Relaxed point defects in Hf3C2O (C2/m)

Each is one defect in a periodic cell, named by the atoms that it adds and removes. Nearby atoms may have rearranged, and its site needn't be the most stable one. Unless it was free, the lattice is the bulk crystal's, which may come from another functional.

One interstitial Cl atom (C24ClHf36O12), relaxed in r2SCAN with the lattice free:
73
Lattice="-1.4984 4.9237 -8.3894 -1.4984 -4.9237 -8.3894 -10.9814 0 -0.0454" pbc="T T T"
Hf -7.108 -0.073 -16.045
O -11.013 -0.08 -15.498
Hf -3.964 -0.103 -14.636
C -7.991 -0.072 -14.014
C -2.567 1.564 -13.98
Hf -12.002 -0.079 -13.305
Hf -6.49 -1.711 -13.242
Hf -6.518 1.564 -13.224
C -10.486 -1.719 -12.646
C -5.01 -0.078 -12.613
C -10.505 1.564 -12.607
Hf -3.505 -1.719 -11.986
Hf -8.993 -0.094 -11.951
Hf -3.526 1.564 -11.975
C -7.451 -1.722 -11.192
C -2.062 -0.058 -11.216
C -7.479 1.564 -11.166
C -2.062 3.186 -11.216
Hf -11.648 -1.626 -10.669
Hf -6.036 -3.36 -10.556
Hf -6.038 -0.075 -10.577
Hf -11.628 1.564 -10.59
Hf -6.038 3.203 -10.577
O -9.938 -0.564 -9.903
O -9.938 3.692 -9.903
Cl -9.973 -3.36 -9.757
O -4.491 -1.717 -9.728
O -4.518 1.564 -9.737
Hf -2.872 -3.36 -9.154
Hf -8.231 -1.625 -9.112
Hf -2.9 -0.09 -9.142
Hf -8.309 1.564 -9.112
Hf -2.9 3.218 -9.142
O -10.363 1.564 -8.923
C -6.951 -3.36 -8.405
C -1.54 -1.723 -8.399
C -6.919 -0.04 -8.396
C -1.758 1.564 -8.36
C -6.919 3.168 -8.396
C -1.54 4.851 -8.399
Hf -11.142 -0.057 -7.813
Hf -11.142 3.186 -7.813
Hf -5.61 -1.723 -7.655
Hf -5.576 1.564 -7.667
Hf -11.229 -3.36 -7.591
O -4.018 -3.36 -7.105
O -9.514 -1.716 -7.108
O -4.009 -0.128 -7.082
O -4.009 3.256 -7.082
O -9.279 1.564 -6.811
Hf -7.914 -3.36 -6.264
Hf -7.913 -0.071 -6.256
Hf -2.41 1.564 -6.255
Hf -7.913 3.199 -6.256
Hf -2.465 -1.693 -6.247
C -11.985 -0.08 -5.711
C -6.46 1.564 -5.656
C -11.985 3.208 -5.711
C -6.493 -1.723 -5.625
Hf -10.504 -1.716 -4.916
Hf -4.992 -0.084 -4.853
Hf -10.481 1.564 -4.922
C -8.987 -0.076 -4.257
C -3.511 -1.718 -4.224
C -3.499 1.564 -4.222
Hf -7.416 1.564 -3.681
Hf -7.495 -1.701 -3.562
Hf -2.007 -0.077 -3.596
C -5.952 -0.074 -2.802
C -0.514 1.564 -2.807
Hf -10.15 -0.169 -2.279
O -2.993 -0.078 -1.338
Hf -6.732 -0.171 -0.723
